Relaxed structures from a DFT study of these cases:
- an O vacancy with added H near the interface of amorphous HfO2 on amorphous InGaZn4O7
- an O vacancy near the interface of amorphous HfO2 on amorphous InGaZn4O7

They can include metastable forms and reference structures, such as a clean host or a free molecule. Learned potentials proposed many of the starting structures, and made any amorphous part.

A periodic cell (Ga11HHf40In11O156Zn44, charge +3), relaxed in r2SCAN:
263
Lattice="11 0 0 0 11 0 0 0 26.5684" pbc="T T T"
O 3.062 6.635 0.547
O 0.059 7.18 0.624
O 6.503 8.763 0.828
In 1.451 2.494 0.872
O 9.552 9.476 0.94
Zn 0.017 10.794 1.001
Zn 7.404 6.939 1.136
O 6.136 5.483 1.308
O 1.482 4.503 1.424
Zn 2.654 8.346 1.394
H 5.682 8.589 1.401
O 1.829 9.999 1.365
O 5.238 10.963 1.421
Zn 5.858 1.789 1.453
In 7.707 10.34 1.701
O 10.804 1.564 2.023
Zn 4.433 6.122 1.968
Zn 3.403 10.971 2.101
Zn 10.142 7.931 2.225
O 4.44 8.074 2.216
O 7.69 1.299 2.479
O 2.623 1.764 2.487
O 5.339 3.24 2.552
O 8.836 4.033 2.733
Zn 6.881 4.341 2.716
Ga 9.224 2.262 2.821
O 8.424 7.197 2.759
Zn 1.438 5.202 3.165
O 3.441 5.552 3.6
Zn 0.969 1.815 3.698
In 3.687 3.224 3.692
O 0.098 6.482 3.69
Zn 5.288 8.778 3.728
O 6.959 9.813 3.692
O 10.273 9.154 3.958
O 4.074 10.441 4.012
In 8.999 5.694 4.132
Zn 5.851 0.387 4.31
O 1.701 3.556 4.369
O 9.986 1.84 4.543
O 2.231 8.286 4.537
O 7.02 4.921 4.615
Zn 8.292 8.828 4.723
Ga 0.415 7.932 4.791
Zn 10.211 10.924 4.777
O 4.993 2.096 5.015
Ga 3.392 6.812 4.976
O 1.318 0.271 5.087
Ga 2.752 9.993 5.181
O 5.055 7.57 5.38
Zn 6.337 3.397 5.497
O 8.246 7.19 5.709
Zn 0.983 4.643 5.875
O 10.01 4.946 5.868
Zn 9.554 3.044 6.119
Zn 6.513 6.193 6.099
O 8.896 10.337 6.109
O 2.383 6.006 6.346
O 6.021 10.867 6.311
Ga 1.195 1.346 6.641
O 0.116 7.894 6.597
O 7.752 2.413 6.701
Zn 4.678 1.287 6.754
Zn 5.325 9.045 6.804
Ga 7.688 0.493 6.93
O 0.484 3.001 6.91
O 5.351 4.63 6.863
O 3.328 9.489 6.882
O 2.859 1.112 7.388
In 9.448 6.563 7.361
Zn 10.259 9.556 7.447
O 0.03 0.358 7.668
Zn 3.708 5.206 7.657
Zn 1.817 7.548 7.775
O 7.657 5.498 8.004
O 6.287 8.274 8.293
In 6.59 3.662 8.418
O 5.229 2.044 8.466
Ga 2.665 10.451 8.467
O 7.665 0.255 8.731
Zn 0.635 3.888 8.723
O 10.794 5.64 8.711
O 9.378 8.381 8.759
O 1.354 9.162 8.799
O 2.598 4.131 8.938
O 3.404 6.896 8.869
Zn 3.308 2.336 9.22
Ga 0.221 0.942 9.426
Zn 4.616 8.329 9.478
Zn 5.724 0.584 9.645
In 6.759 6.449 9.631
O 4.19 10.238 9.582
O 2.027 0.778 9.809
O 10.665 2.617 9.801
In 7.691 9.35 9.808
O 5.327 4.905 9.995
Zn 8.272 1.361 10.424
O 7.371 3.134 10.398
In 10.93 8.982 10.39
O 10.067 10.913 10.365
In 3.282 5.512 10.516
Ga 10.326 5.938 10.459
O 6.086 8.026 10.832
O 8.473 6.134 10.867
O 4.101 2.079 11.02
O 0.587 7.133 11.044
O 6.902 0.003 11.088
Zn 5.586 3.359 11.364
O 8.949 8.892 11.508
In 3.324 10.984 11.53
Zn 8.45 4.276 11.626
O 10.454 4.568 11.705
Zn 10.786 2.639 11.77
O 1.567 9.811 11.909
O 3.728 6.962 12.027
O 2.308 4.59 12.125
Zn 2.078 7.979 12.184
O 9.089 1.627 12.285
Zn 9.401 10.664 12.26
Zn 2.769 2.652 12.415
Zn 8.328 7.396 12.552
Ga 5.184 7.972 12.581
O 4.723 9.758 12.576
Zn 6.386 10.801 12.946
O 1.026 1.828 12.97
Zn 0.564 5.456 13.091
O 5.145 4.02 13.155
O 3.717 0.958 13.44
O 6.566 7.032 13.392
O 8.196 4.126 13.546
Zn 3.487 5.078 13.671
Zn 1.046 10.879 13.7
O 6.555 1.63 13.779
O 1.404 7.125 13.775
Ga 8.283 2.297 13.861
O 9.578 6.675 13.873
O 10.216 9.985 13.873
Zn 6.496 5.096 13.952
Zn 10.764 8.139 14.331
O 7.171 9.591 14.274
O 2.956 3.197 14.425
O 10.935 4.276 14.639
Zn 4.083 10.27 14.591
Hf 4.819 2.232 14.68
O 4.53 8.2 14.694
O 2.196 9.731 14.872
Hf 1.128 2.689 14.988
O 9.34 1.542 15.168
Hf 9.293 5.278 15.343
Hf 2.59 7.722 15.414
Hf 8.748 10.334 15.363
O 3.11 5.761 15.451
Hf 6.512 7.849 15.515
O 0.989 0.854 15.613
O 7.27 5.903 15.594
O 4.766 0.675 16.001
O 5.106 3.766 16.033
O 8.474 8.354 16.113
O 8.213 3.772 16.217
O 0.654 7.966 16.163
O 7.538 0.481 16.52
O 10.246 10.017 16.634
O 1.822 3.306 16.82
Hf 1.319 10.274 16.869
O 5.392 6.57 17.017
O 5.878 9.1 17.002
Hf 3.391 4.608 17.107
O 9.835 6.038 17.135
Hf 8.753 2.073 17.188
O 2.918 8.763 17.185
Hf 6.604 4.727 17.355
Hf 10.087 8.051 17.45
Hf 5.852 0.061 17.643
O 1.949 0.685 18.106
O 10.249 3.517 18.077
Hf 4.478 7.922 18.187
O 10.157 1.039 18.299
O 7.251 2.851 18.299
O 2.979 6.208 18.314
Hf 0.913 2.297 18.521
O 4.894 4.263 18.497
O 7.69 5.785 18.735
O 0.33 9.39 18.661
O 7.5 0.261 18.988
O 8.764 8.646 18.95
O 4.719 9.874 18.956
O 5.083 1.485 19.189
O 2.318 3.779 19.23
Hf 9.558 5.1 19.175
O 0.305 6.85 19.389
Hf 9.372 10.609 19.555
O 5.678 7.456 19.853
Hf 1.885 5.676 20.047
Hf 4.195 3.213 20.071
Hf 7.213 2.003 20.233
Hf 7.681 7.709 20.341
O 8.63 3.629 20.394
Hf 1.045 8.736 20.384
O 0.609 1.977 20.541
Hf 4.32 10.961 20.527
O 2.782 7.574 20.596
O 2.377 10.283 20.59
O 8.96 1.113 20.841
O 10.93 4.651 20.759
O 8.971 6.387 20.954
O 5.902 3.37 21.124
O 10.858 10.312 21.077
O 3.319 1.655 21.183
O 3.587 4.992 21.171
O 8.34 9.519 21.316
O 6.17 0.524 21.364
Hf 9.981 2.714 21.581
Hf 4.711 7.41 21.654
Hf 1.571 0.701 21.834
O 4.714 9.473 21.912
O 10.908 7.961 22.146
O 1.4 5.956 22.327
O 6.689 8.046 22.288
Hf 10.259 5.843 22.414
O 5.799 5.881 22.582
Hf 6.633 10.134 22.621
O 7.892 2.524 22.727
Hf 9.93 9.866 22.904
O 10.843 1.121 22.987
O 1.772 3.256 22.997
Hf 6.557 4.052 22.968
O 1.558 9.71 23.044
Hf 2.987 4.697 23.099
O 10.315 3.913 23.231
O 3.54 7.168 23.3
O 8.302 5.501 23.468
Hf 1.518 7.7 23.512
O 4.643 3.467 23.63
O 8.315 10.899 23.558
O 2.379 0.962 23.796
O 8.759 8.341 23.931
Hf 7.128 7.026 24.11
O 5.783 0.467 24.211
Hf 0.548 2.479 24.494
O 0.013 6.738 24.591
Hf 7.82 1.52 24.672
Hf 4.006 1.917 24.828
O 10.825 9.623 24.838
Zn 9.161 4.169 24.926
O 2.525 5.662 24.862
O 5.543 8.589 24.861
O 7.224 3.56 24.987
Hf 1.839 10.435 25.032
O 9.576 2.099 25.163
O 5.614 5.933 25.192
Hf 4.032 7.115 25.313
O 2.395 8.471 25.279
O 2.424 2.89 25.621
Hf 9.827 8.09 25.733
O 3.688 0.007 25.79
O 0.018 4.126 25.772
O 8.199 6.92 25.952
Hf 5.592 10.323 25.987
O 0.808 0.897 26.067
O 7.363 0.267 26.308
O 5.182 2.484 26.323
Zn 5.929 4.308 26.285
Hf 1.136 5.674 26.373

A periodic cell (Ga11HHf40In11O156Zn44, charge +3), relaxed in r2SCAN:
263
Lattice="11 0 0 0 11 0 0 0 26.5684" pbc="T T T"
O 3.215 6.806 0.58
O 0.05 7.146 0.571
In 1.349 2.625 0.829
H 2.785 7.648 0.8
O 6.488 8.861 0.897
O 9.668 9.475 0.873
Zn 0.092 10.825 1.026
Zn 7.322 7.053 1.117
O 6.093 5.538 1.306
O 1.542 4.632 1.404
Zn 5.968 1.795 1.484
O 1.848 10.012 1.483
O 5.183 10.959 1.491
In 7.913 10.38 1.626
Zn 3.334 0.272 1.873
O 10.81 1.631 1.987
Zn 4.434 6.099 2.075
Zn 10.16 7.886 2.195
O 7.788 1.363 2.278
O 2.562 1.927 2.422
O 5.372 3.228 2.583
Zn 5.492 9.126 2.622
O 8.841 4.119 2.677
Zn 6.871 4.388 2.714
O 8.4 7.254 2.736
Zn 2.628 8.908 2.732
Ga 9.235 2.352 2.778
O 4.185 7.82 3.019
Zn 1.432 5.211 3.205
O 3.438 5.431 3.638
O 0.093 6.545 3.644
O 6.995 9.942 3.592
Zn 0.94 1.858 3.699
In 3.688 3.235 3.718
O 10.233 9.197 3.91
O 3.857 10.518 3.911
In 8.977 5.737 4.125
Zn 5.673 0.236 4.373
O 1.657 3.567 4.386
O 9.928 1.882 4.502
O 7.035 4.894 4.63
O 2.131 8.404 4.583
Zn 8.2 8.819 4.638
Ga 3.559 6.918 4.828
Ga 0.318 7.967 4.811
Zn 10.135 10.96 4.754
O 4.954 2.045 5.005
O 1.235 0.334 5.09
Ga 2.717 10.126 5.281
Zn 6.317 3.352 5.469
O 8.269 7.213 5.67
O 10.015 4.986 5.842
O 5.051 7.365 5.778
Zn 1.006 4.707 5.896
Zn 9.525 3.092 6.099
O 8.844 10.345 6.082
O 2.39 6.112 6.244
Zn 6.521 6.127 6.152
O 5.966 10.845 6.342
O 0.086 7.939 6.608
Ga 1.136 1.391 6.652
O 7.733 2.413 6.69
Zn 4.66 1.341 6.781
Zn 5.359 8.985 6.787
Ga 7.653 0.499 6.919
O 0.445 3.046 6.91
O 5.301 4.472 6.869
O 3.288 9.466 6.906
O 2.819 1.081 7.331
In 9.434 6.59 7.352
Zn 10.203 9.59 7.426
Zn 3.697 5.29 7.542
Zn 1.944 7.677 7.631
O 10.987 0.382 7.676
O 7.584 5.541 7.95
In 6.548 3.661 8.423
O 6.337 8.349 8.364
O 5.193 2.023 8.507
Ga 2.656 10.484 8.484
O 7.666 0.279 8.726
Zn 0.62 3.903 8.727
O 10.689 5.599 8.72
O 3.44 6.927 8.847
O 9.38 8.397 8.757
O 1.373 9.176 8.8
O 2.586 4.167 8.883
Zn 3.301 2.39 9.24
Ga 0.21 0.952 9.432
Zn 4.628 8.363 9.479
Zn 5.732 0.56 9.639
In 6.733 6.469 9.627
O 4.177 10.259 9.599
O 2.026 0.825 9.798
O 10.654 2.625 9.814
In 7.699 9.362 9.81
O 5.319 4.911 10.003
Zn 8.27 1.377 10.41
O 7.359 3.143 10.39
In 10.931 8.969 10.351
O 10.074 10.903 10.368
In 3.266 5.534 10.466
Ga 10.294 5.939 10.465
O 8.439 6.136 10.867
O 6.05 8.014 10.868
O 4.079 2.107 11.042
O 0.575 7.126 11.039
O 6.91 0.004 11.088
Zn 5.575 3.376 11.362
In 3.323 0.008 11.535
O 8.947 8.885 11.507
Zn 8.426 4.281 11.629
O 10.427 4.576 11.719
Zn 10.779 2.651 11.776
O 1.576 9.819 11.905
O 2.289 4.603 12.086
O 3.711 6.914 12.086
Zn 2.071 7.983 12.168
Zn 9.405 10.66 12.245
O 9.085 1.629 12.276
Zn 2.754 2.683 12.413
Zn 8.301 7.398 12.545
Ga 5.163 7.968 12.59
O 4.709 9.763 12.584
Zn 6.382 10.794 12.937
O 1.022 1.845 12.98
Zn 0.575 5.459 13.069
O 5.149 4.027 13.158
O 6.55 7.032 13.412
O 3.704 0.969 13.455
O 8.194 4.126 13.557
Zn 3.498 5.142 13.606
Zn 1.047 10.896 13.693
O 6.549 1.627 13.769
Ga 8.276 2.294 13.846
O 1.39 7.137 13.765
O 9.558 6.684 13.872
O 10.218 10 13.869
Zn 6.493 5.093 13.973
Zn 10.75 8.148 14.3
O 7.167 9.594 14.271
O 2.968 3.236 14.415
O 10.952 4.29 14.639
Zn 4.085 10.283 14.592
Hf 4.819 2.247 14.666
O 4.522 8.215 14.702
O 2.192 9.754 14.878
Hf 1.15 2.712 14.989
O 9.325 1.543 15.161
Hf 9.301 5.28 15.333
Hf 8.744 10.348 15.347
O 3.126 5.781 15.428
Hf 2.58 7.735 15.396
Hf 6.514 7.849 15.504
O 0.976 0.882 15.624
O 7.281 5.907 15.608
O 4.772 0.692 16.003
O 5.138 3.777 16.028
O 0.642 7.989 16.141
O 8.47 8.363 16.102
O 8.23 3.781 16.234
O 7.54 0.488 16.522
O 10.227 10.038 16.635
O 1.859 3.321 16.827
Hf 1.307 10.281 16.853
O 5.393 6.556 17.016
O 5.875 9.1 16.988
Hf 3.427 4.627 17.073
O 9.843 6.041 17.131
Hf 8.766 2.074 17.184
O 2.908 8.75 17.184
Hf 6.626 4.728 17.364
Hf 10.072 8.056 17.419
Hf 5.857 0.061 17.63
O 1.959 0.677 18.097
O 10.277 3.522 18.079
Hf 4.479 7.92 18.169
O 10.168 1.046 18.303
O 7.271 2.849 18.31
O 2.993 6.191 18.318
Hf 0.938 2.295 18.513
O 4.91 4.255 18.496
O 0.325 9.374 18.639
O 7.715 5.798 18.758
O 8.772 8.634 18.943
O 4.737 9.863 18.946
O 7.514 0.252 18.987
O 5.103 1.473 19.19
Hf 9.591 5.101 19.178
O 2.331 3.754 19.264
O 0.327 6.819 19.399
Hf 9.385 10.599 19.535
O 5.69 7.438 19.831
Hf 4.214 3.2 20.065
Hf 1.911 5.653 20.052
Hf 7.234 1.983 20.236
Hf 7.699 7.675 20.32
Hf 1.065 8.715 20.349
O 8.655 3.614 20.397
O 0.63 1.956 20.534
O 2.397 10.269 20.541
Hf 4.342 10.942 20.518
O 2.799 7.556 20.594
O 8.981 1.09 20.849
O 10.953 4.633 20.77
O 8.996 6.375 20.974
O 5.918 3.344 21.132
O 10.884 10.292 21.053
O 3.34 1.631 21.182
O 3.622 4.988 21.187
O 8.357 9.498 21.31
O 6.187 0.5 21.373
Hf 10.011 2.697 21.568
Hf 4.733 7.369 21.619
Hf 1.601 0.667 21.809
O 4.72 9.439 21.896
O 10.947 7.955 22.118
O 1.429 5.935 22.348
O 6.702 8.021 22.27
Hf 10.291 5.822 22.424
O 5.832 5.852 22.57
Hf 6.61 10.106 22.638
O 7.907 2.498 22.735
Hf 9.908 9.839 22.843
O 10.873 1.084 22.973
O 1.795 3.253 22.995
Hf 6.564 4.021 22.975
O 1.677 9.699 22.997
Hf 3.017 4.685 23.119
O 10.347 3.879 23.238
O 3.559 7.142 23.276
O 8.331 5.449 23.487
Hf 1.538 7.716 23.477
O 8.311 10.847 23.573
O 4.661 3.439 23.652
O 2.399 0.96 23.797
O 8.813 8.276 23.867
Hf 7.18 6.996 24.077
O 5.78 0.447 24.229
Hf 0.586 2.42 24.459
O 0.036 6.686 24.553
Hf 7.835 1.495 24.653
O 10.887 9.555 24.742
O 5.602 8.601 24.823
Hf 4.038 1.888 24.861
Zn 9.172 4.101 24.913
O 2.626 5.629 24.933
O 7.224 3.524 25.007
Hf 1.873 10.406 24.997
O 9.602 2.06 25.145
O 5.645 5.926 25.175
Hf 4.111 7.166 25.232
O 2.413 8.436 25.251
O 2.431 2.861 25.616
Hf 9.858 8.074 25.696
O 0.031 4.072 25.81
O 3.702 10.972 25.834
O 8.184 6.985 25.949
Hf 5.631 10.28 26.047
O 0.845 0.847 26.055
O 7.368 0.269 26.296
Zn 5.926 4.303 26.299
Hf 1.116 5.663 26.303
O 5.186 2.462 26.373

A periodic cell (Ga11HHf40In11O156Zn44, net moment 1 μB), relaxed in r2SCAN:
263
Lattice="11 0 0 0 11 0 0 0 26.5684" pbc="T T T"
H 4.288 8.704 0.152
O 3.063 6.586 0.584
O 0.015 7.141 0.557
In 1.42 2.55 0.859
O 6.609 8.902 0.913
O 9.678 9.474 0.859
Zn 0.105 10.8 1.034
Zn 7.326 7.077 1.14
O 6.162 5.519 1.313
O 1.867 9.973 1.329
O 1.411 4.54 1.445
Zn 2.826 8.361 1.436
Zn 5.884 1.765 1.466
O 5.124 10.947 1.479
In 7.933 10.422 1.604
O 10.824 1.579 2.002
Zn 4.419 6.002 1.968
Zn 3.279 0.071 2.139
Zn 10.175 7.901 2.193
O 7.769 1.393 2.274
O 2.587 1.856 2.472
O 5.351 3.234 2.549
Zn 5.476 9.161 2.62
O 8.867 4.105 2.669
Zn 6.89 4.342 2.711
Ga 9.251 2.336 2.772
O 8.417 7.264 2.767
O 4.181 7.805 2.825
Zn 1.45 5.193 3.223
O 3.446 5.42 3.595
O 0.095 6.523 3.631
O 7.026 9.95 3.581
Zn 0.948 1.852 3.719
In 3.707 3.217 3.745
O 10.256 9.183 3.892
O 4.003 10.552 3.963
In 9.014 5.713 4.118
Zn 5.785 0.275 4.395
O 1.68 3.548 4.411
O 9.939 1.871 4.502
O 2.179 8.367 4.536
Zn 8.222 8.742 4.529
O 7.063 4.887 4.612
Ga 3.581 7.025 4.625
Zn 10.155 10.94 4.73
Ga 0.395 7.965 4.762
O 5.014 2.07 5.026
O 1.279 0.305 5.076
Ga 2.747 10.034 5.154
Zn 6.364 3.368 5.497
O 5.063 7.411 5.646
O 8.268 7.198 5.667
O 10.044 4.971 5.848
Zn 1.041 4.706 5.909
Zn 9.563 3.075 6.102
Zn 6.512 6.153 6.096
O 8.88 10.354 6.082
O 2.403 6.112 6.224
O 6.007 10.852 6.371
Ga 1.186 1.361 6.634
O 0.098 7.936 6.568
O 7.773 2.416 6.717
Zn 5.365 8.985 6.73
Zn 4.68 1.319 6.776
Ga 7.696 0.499 6.923
O 0.468 3.012 6.911
O 5.348 4.518 6.877
O 3.3 9.492 6.867
In 9.464 6.577 7.326
O 2.853 1.13 7.39
Zn 10.216 9.569 7.373
Zn 3.699 5.294 7.481
Zn 1.992 7.677 7.543
O 0.067 0.332 7.685
O 7.636 5.529 7.963
O 6.351 8.343 8.329
In 6.595 3.656 8.417
O 5.23 2.027 8.509
Ga 2.676 10.47 8.458
O 7.709 0.274 8.738
Zn 0.642 3.892 8.71
O 10.701 5.584 8.731
O 3.477 6.911 8.831
O 9.413 8.396 8.75
O 1.447 9.118 8.815
O 2.607 4.157 8.876
Zn 3.318 2.369 9.211
Ga 0.238 0.938 9.43
Zn 4.641 8.362 9.422
Zn 5.761 0.541 9.609
In 6.742 6.46 9.599
O 4.203 10.257 9.588
O 2.043 0.788 9.822
O 10.676 2.61 9.813
In 7.717 9.347 9.789
O 5.342 4.905 10.034
In 10.955 8.95 10.311
Zn 8.28 1.367 10.416
O 7.374 3.13 10.417
In 3.286 5.522 10.441
O 10.112 10.891 10.384
Ga 10.293 5.924 10.466
O 6.053 8.009 10.842
O 8.439 6.133 10.882
O 4.068 2.11 11.049
O 0.555 7.118 11.079
O 6.918 10.994 11.092
Zn 5.574 3.365 11.356
O 8.946 8.876 11.504
In 3.338 10.997 11.52
Zn 8.421 4.279 11.637
O 10.422 4.564 11.733
Zn 10.776 2.638 11.768
O 1.597 9.809 11.933
O 2.285 4.607 12.083
O 3.718 6.889 12.113
Zn 2.076 7.965 12.172
Zn 9.417 10.638 12.24
O 9.091 1.61 12.294
Zn 2.74 2.683 12.399
Zn 8.305 7.391 12.54
Ga 5.179 7.957 12.545
O 4.714 9.745 12.594
Zn 6.388 10.783 12.935
O 1.017 1.841 12.988
Zn 0.584 5.457 13.064
O 5.152 4.013 13.172
O 6.545 7.041 13.419
O 3.711 0.949 13.467
O 8.192 4.12 13.574
Zn 3.503 5.146 13.594
Zn 1.056 10.88 13.686
O 6.549 1.615 13.789
O 1.39 7.137 13.783
Ga 8.275 2.285 13.853
O 9.544 6.686 13.892
O 10.214 9.992 13.882
Zn 6.488 5.098 13.97
Zn 10.751 8.141 14.316
O 7.155 9.597 14.296
O 2.958 3.224 14.408
Zn 4.084 10.271 14.598
Hf 4.811 2.24 14.669
O 10.945 4.292 14.651
O 4.515 8.226 14.753
O 2.184 9.747 14.898
Hf 1.143 2.709 14.99
O 9.313 1.541 15.182
Hf 9.286 5.275 15.34
O 3.12 5.772 15.426
Hf 2.58 7.729 15.421
Hf 8.741 10.34 15.364
Hf 6.5 7.853 15.526
O 0.976 0.879 15.624
O 7.261 5.905 15.615
O 4.772 0.696 16.024
O 5.116 3.769 16.037
O 8.465 8.36 16.119
O 8.211 3.778 16.247
O 0.64 7.971 16.162
O 7.542 0.469 16.554
O 10.236 10.024 16.636
O 1.847 3.321 16.83
Hf 1.303 10.283 16.866
O 5.373 6.556 17.032
O 5.876 9.095 17.026
Hf 3.409 4.631 17.087
O 9.824 6.038 17.135
Hf 8.746 2.074 17.21
O 2.894 8.763 17.206
Hf 6.605 4.716 17.374
Hf 10.078 8.049 17.449
Hf 5.848 0.061 17.66
O 1.945 0.69 18.102
O 10.26 3.52 18.077
Hf 4.46 7.916 18.202
O 10.15 1.041 18.314
O 7.245 2.835 18.326
O 2.971 6.199 18.311
Hf 0.917 2.302 18.527
O 4.886 4.25 18.503
O 7.688 5.78 18.746
O 0.313 9.392 18.658
O 8.751 8.647 18.937
O 7.486 0.25 19.023
O 4.712 9.875 18.965
O 5.09 1.481 19.221
Hf 9.562 5.102 19.188
O 2.309 3.771 19.27
O 0.303 6.842 19.369
Hf 9.365 10.596 19.564
O 5.668 7.436 19.842
Hf 4.191 3.216 20.089
Hf 1.869 5.665 20.075
Hf 7.207 1.971 20.291
Hf 7.675 7.706 20.341
O 8.64 3.618 20.389
Hf 1.055 8.739 20.371
O 0.621 1.978 20.538
Hf 4.334 10.955 20.549
O 2.785 7.575 20.568
O 2.381 10.289 20.562
O 10.939 4.657 20.757
O 8.973 1.1 20.856
O 8.978 6.389 20.955
O 5.902 3.381 21.125
O 10.87 10.321 21.069
O 3.322 1.648 21.2
O 3.612 5.028 21.18
O 8.351 9.497 21.308
O 6.163 0.49 21.429
Hf 9.999 2.716 21.579
Hf 4.697 7.366 21.653
Hf 1.572 0.682 21.842
O 4.691 9.438 21.896
O 10.931 7.98 22.101
O 6.688 7.997 22.229
O 1.423 5.964 22.308
Hf 10.256 5.862 22.447
O 7.873 2.51 22.702
O 5.743 5.861 22.653
Hf 6.537 10.07 22.739
Hf 9.866 9.859 22.858
O 10.839 1.147 22.962
O 1.788 3.316 23.014
Hf 6.565 4.045 22.978
O 1.643 9.726 23.022
Hf 3.028 4.728 23.14
O 10.315 3.921 23.218
O 3.555 7.272 23.322
O 8.285 5.48 23.454
Hf 1.526 7.72 23.488
O 4.653 3.457 23.641
O 8.27 10.881 23.564
O 2.335 1.007 23.802
O 8.769 8.301 23.855
Hf 7.11 7.035 24.116
O 5.741 0.488 24.227
Hf 0.573 2.478 24.482
O 10.977 6.711 24.506
O 5.747 8.699 24.642
Hf 7.786 1.506 24.675
O 10.801 9.623 24.746
Hf 4.037 1.889 24.855
Zn 9.168 4.143 24.922
O 2.545 5.725 24.858
O 7.206 3.571 24.983
Hf 1.826 10.438 25.031
O 9.559 2.1 25.13
O 5.587 6.047 25.27
O 2.245 8.439 25.282
Hf 4.021 7.259 25.383
O 2.437 2.899 25.627
Hf 9.837 8.081 25.678
O 3.675 10.995 25.748
O 0.041 4.115 25.756
O 8.18 6.971 25.942
O 0.801 0.901 26.047
Hf 5.561 10.211 26.073
O 7.31 0.29 26.29
O 5.18 2.51 26.345
Zn 5.918 4.348 26.294
Hf 1.161 5.681 26.38
